Relaxed structures: C2/c LuNbO4(010) on R-3m Cs2O(0001)

3 cells of LuNbO4(010) on 5 of Cs2O(0001), with [102] along [10-10]; the film is strained by +0.2% and −3.8% in the plane and +1.3% along its normal. The learned potential PET-MAD placed the film on the substrate, for up to three pairs of terminations. DFT then relaxed up to 6 Å on each side of the interface, with the rest of the substrate held and the rest of the film rigid, and the same atoms of each slab alone.

The interface (30 Cs, 24 Lu, 24 Nb and 111 O atoms), relaxed in r2SCAN+rVV10:
189
Lattice="0 7.1961 0 -10.3866 -3.598 0 0 0 53.76" pbc="T T F"
Cs -10.381 -3.596 7.175
Cs -8.304 0.002 7.175
Cs -4.149 0.002 7.175
Cs -6.226 3.6 7.175
Cs -2.072 3.6 7.175
O -6.233 -1.184 8.726
O -8.311 2.414 8.726
O -4.156 2.414 8.726
O -0.001 2.414 8.726
O -2.079 6.012 8.726
Cs -8.302 -2.397 10.193
Cs -10.379 1.201 10.193
Cs -6.225 1.201 10.193
Cs -2.07 1.201 10.193
Cs -4.147 4.799 10.193
Cs -6.232 -1.199 13.507
Cs -8.309 2.399 13.507
Cs -4.155 2.399 13.507
Cs 0 2.399 13.507
Cs -2.077 5.997 13.507
O -8.309 -2.399 15.024
O -6.232 1.199 15.024
O -2.077 1.199 15.024
O -4.155 4.797 15.024
O 0 4.797 15.024
Cs -8.309 0 16.541
Cs -4.155 0 16.541
Cs 0 0 16.541
Cs -6.232 3.598 16.541
Cs -2.077 3.598 16.541
Cs -8.31 -2.424 19.799
Cs -10.38 1.165 19.803
Cs -6.25 1.163 19.817
Cs -2.071 1.166 19.815
Cs -4.16 4.775 19.797
O -10.343 3.545 21.247
O -6.22 3.554 21.214
O -2.102 3.555 21.207
O -8.342 -0.051 21.279
O -4.16 -0.012 21.264
Cs -6.239 -1.229 22.814
Cs -8.306 2.403 22.844
Cs -0.003 2.39 22.831
Cs -2.069 5.964 22.798
Cs -4.162 2.358 22.852
O -9.185 -3.048 25.565
O -9.608 0.435 25.568
O -2.685 0.432 25.567
O -5.721 0.551 25.567
O -6.15 4.011 25.563
O -2.257 4.127 25.565
Lu -7.664 0.487 26.615
Nb -4.204 0.484 26.613
Lu -0.741 0.486 26.616
Nb -7.666 4.082 26.611
Lu -4.204 4.077 26.614
Nb -0.74 4.082 26.613
O -7.54 -1.43 27.484
O -4.325 -1.203 27.482
O -4.082 2.167 27.492
O -7.79 2.399 27.487
O -0.858 2.399 27.49
O -0.623 5.767 27.487
O -9.545 -2.987 28.248
O -9.245 0.357 28.249
O -2.322 0.356 28.249
O -6.083 0.611 28.249
O -5.785 3.954 28.248
O -2.621 4.208 28.247
Nb -9.397 -1.315 29.143
Nb -5.933 2.282 29.144
Nb -2.471 5.879 29.142
Lu -5.934 -1.316 29.279
Lu -9.396 2.283 29.28
Lu -2.472 2.282 29.281
O -7.893 -1.615 30.192
O -3.975 -1.015 30.189
O -4.431 1.984 30.195
O -7.437 2.583 30.191
O -0.513 2.583 30.192
O -0.969 5.581 30.193
O -6.203 0.214 30.98
O -9.127 0.754 30.982
O -2.202 0.754 30.982
O -9.665 3.812 30.98
O -2.741 3.812 30.98
O -5.664 4.352 30.982
Lu -4.202 0.481 31.913
Lu -7.664 4.079 31.913
Lu -0.74 4.079 31.913
Nb -7.665 0.48 32.084
Nb -0.741 0.48 32.084
Nb -4.203 4.078 32.084
O -7.809 -1.187 32.978
O -7.518 2.147 32.972
O -0.593 2.147 32.972
O -4.347 2.411 32.978
O -4.056 5.745 32.972
O -0.885 6.009 32.978
O -5.788 0.348 33.642
O -9.539 0.613 33.636
O -2.615 0.613 33.636
O -9.251 3.946 33.642
O -2.326 3.946 33.642
O -6.077 4.211 33.636
Nb -5.934 -1.319 34.53
Nb -9.397 2.279 34.53
Nb -2.472 2.279 34.53
Lu -9.396 -1.316 34.702
Lu -5.934 2.282 34.702
Lu -2.471 5.88 34.702
O -7.396 -1.044 35.631
O -7.935 2.011 35.633
O -1.01 2.011 35.633
O -3.934 2.554 35.631
O -4.473 5.609 35.633
O -0.472 6.152 35.631
O -9.127 -2.844 36.406
O -9.665 0.214 36.404
O -2.741 0.214 36.404
O -5.664 0.754 36.406
O -6.203 3.812 36.404
O -2.202 4.352 36.406
Lu -7.664 0.481 37.337
Lu -0.74 0.481 37.337
Lu -4.202 4.079 37.337
Nb -4.203 0.48 37.509
Nb -7.665 4.078 37.509
Nb -0.741 4.078 37.509
O -7.518 -1.451 38.397
O -4.347 -1.187 38.402
O -4.056 2.147 38.397
O -7.809 2.411 38.402
O -0.885 2.411 38.402
O -0.593 5.745 38.397
O -9.539 -2.985 39.06
O -9.251 0.348 39.066
O -2.326 0.348 39.066
O -6.077 0.613 39.06
O -5.788 3.946 39.066
O -2.615 4.211 39.06
Nb -9.397 -1.319 39.954
Nb -5.934 2.279 39.954
Nb -2.472 5.877 39.954
Lu -5.934 -1.316 40.127
Lu -9.396 2.282 40.127
Lu -2.471 2.282 40.127
O -7.935 -1.587 41.057
O -3.934 -1.044 41.056
O -4.473 2.011 41.057
O -7.396 2.554 41.056
O -0.472 2.554 41.056
O -1.01 5.609 41.057
O -6.188 0.19 41.882
O -9.147 0.776 41.885
O -2.222 0.776 41.885
O -9.65 3.788 41.882
O -2.726 3.788 41.882
O -5.684 4.374 41.885
Lu -4.205 0.482 42.796
Lu -7.667 4.08 42.796
Lu -0.743 4.08 42.796
Nb -7.667 0.481 42.966
Nb -0.742 0.481 42.966
Nb -4.205 4.079 42.966
O -7.824 -1.192 43.825
O -7.517 2.155 43.825
O -0.592 2.155 43.825
O -4.362 2.406 43.825
O -4.054 5.753 43.825
O -0.899 6.004 43.825
O -5.842 0.361 44.594
O -9.5 0.6 44.598
O -2.575 0.6 44.598
O -9.304 3.959 44.594
O -2.38 3.959 44.594
O -6.037 4.198 44.598
Lu -9.406 -1.318 45.529
Nb -5.94 -1.317 45.495
Nb -9.402 2.281 45.495
Lu -5.943 2.28 45.529
Nb -2.478 2.281 45.495
Lu -2.481 5.878 45.529
O -4.427 -1.361 46.525
O -7.456 -1.267 46.523
O -7.889 2.237 46.525
O -0.965 2.237 46.525
O -3.994 2.331 46.523
O -0.531 5.929 46.523

The strained slab of C2/c LuNbO4(010) alone (24 Lu, 24 Nb and 96 O atoms), relaxed in r2SCAN+rVV10:
144
Lattice="0 7.1961 0 -10.3866 -3.598 0 0 0 34.56" pbc="T T F"
O -9.188 -3.06 6.837
O -9.607 0.414 6.837
O -2.683 0.414 6.837
O -5.725 0.537 6.837
O -6.145 4.012 6.837
O -2.263 4.136 6.837
Lu -7.667 0.475 7.841
Nb -4.204 0.475 7.85
Lu -0.742 0.475 7.841
Nb -7.667 4.073 7.85
Lu -4.204 4.073 7.841
Nb -0.742 4.073 7.85
O -7.548 -1.438 8.749
O -4.322 -1.209 8.747
O -4.086 2.16 8.749
O -7.785 2.389 8.747
O -0.86 2.389 8.747
O -0.624 5.758 8.749
O -9.559 -2.991 9.516
O -9.234 0.343 9.517
O -2.31 0.343 9.517
O -6.096 0.607 9.516
O -5.772 3.941 9.517
O -2.634 4.205 9.516
Nb -9.395 -1.324 10.391
Nb -5.932 2.274 10.391
Nb -2.47 5.872 10.391
Lu -5.933 -1.324 10.519
Lu -9.395 2.274 10.519
Lu -2.471 2.274 10.519
O -3.967 -1.028 11.448
O -7.429 2.57 11.448
O -0.504 2.57 11.448
O -7.899 -1.617 11.452
O -4.437 1.981 11.452
O -0.975 5.579 11.452
O -6.202 0.206 12.24
O -9.126 0.746 12.241
O -2.201 0.746 12.241
O -9.664 3.804 12.24
O -2.74 3.804 12.24
O -5.663 4.344 12.241
Lu -4.201 0.473 13.172
Lu -7.663 4.071 13.172
Lu -0.739 4.071 13.172
Nb -7.664 0.472 13.344
Nb -0.74 0.472 13.344
Nb -4.202 4.07 13.344
O -7.808 -1.195 14.238
O -7.517 2.139 14.232
O -0.592 2.139 14.232
O -4.346 2.403 14.238
O -4.054 5.737 14.232
O -0.883 6.001 14.238
O -5.787 0.34 14.902
O -9.538 0.605 14.896
O -2.614 0.605 14.896
O -9.249 3.938 14.902
O -2.325 3.938 14.902
O -6.076 4.203 14.896
Nb -5.933 -1.327 15.79
Nb -9.396 2.271 15.79
Nb -2.471 2.271 15.79
Lu -9.395 -1.324 15.962
Lu -5.933 2.274 15.962
Lu -2.47 5.872 15.962
O -7.395 -1.052 16.891
O -7.934 2.003 16.893
O -1.009 2.003 16.893
O -3.933 2.546 16.891
O -4.471 5.601 16.893
O -0.471 6.144 16.891
O -9.126 -2.852 17.666
O -9.664 0.206 17.665
O -2.74 0.206 17.665
O -5.663 0.746 17.666
O -6.202 3.804 17.665
O -2.201 4.344 17.666
Lu -7.663 0.473 18.597
Lu -0.739 0.473 18.597
Lu -4.201 4.071 18.597
Nb -4.202 0.472 18.769
Nb -7.664 4.07 18.769
Nb -0.74 4.07 18.769
O -7.517 -1.459 19.657
O -4.346 -1.195 19.662
O -4.054 2.139 19.657
O -7.808 2.403 19.662
O -0.883 2.403 19.662
O -0.592 5.737 19.657
O -9.538 -2.993 20.32
O -9.249 0.34 20.326
O -2.325 0.34 20.326
O -6.076 0.605 20.32
O -5.787 3.938 20.326
O -2.614 4.203 20.32
Nb -9.396 -1.327 21.214
Nb -5.933 2.271 21.214
Nb -2.471 5.869 21.214
Lu -5.933 -1.324 21.387
Lu -9.395 2.274 21.387
Lu -2.47 2.274 21.387
O -7.934 -1.595 22.317
O -3.933 -1.052 22.316
O -4.471 2.003 22.317
O -7.395 2.546 22.316
O -0.471 2.546 22.316
O -1.009 5.601 22.317
O -6.187 0.183 23.142
O -9.146 0.768 23.145
O -2.221 0.768 23.145
O -9.649 3.781 23.142
O -2.725 3.781 23.142
O -5.683 4.366 23.145
Lu -4.204 0.474 24.056
Lu -7.666 4.072 24.056
Lu -0.742 4.072 24.056
Nb -7.666 0.473 24.226
Nb -0.741 0.473 24.226
Nb -4.204 4.071 24.226
O -7.823 -1.2 25.085
O -7.516 2.147 25.085
O -0.591 2.147 25.085
O -4.361 2.398 25.085
O -4.053 5.745 25.085
O -0.898 5.996 25.085
O -5.841 0.353 25.854
O -9.499 0.592 25.858
O -2.574 0.592 25.858
O -9.303 3.951 25.854
O -2.379 3.951 25.854
O -6.036 4.19 25.858
Lu -9.405 -1.326 26.789
Nb -5.939 -1.325 26.754
Nb -9.401 2.273 26.754
Lu -5.942 2.272 26.789
Nb -2.477 2.273 26.754
Lu -2.48 5.87 26.789
O -4.426 -1.369 27.785
O -7.455 -1.275 27.783
O -7.888 2.229 27.785
O -0.964 2.229 27.785
O -3.993 2.323 27.783
O -0.53 5.921 27.783
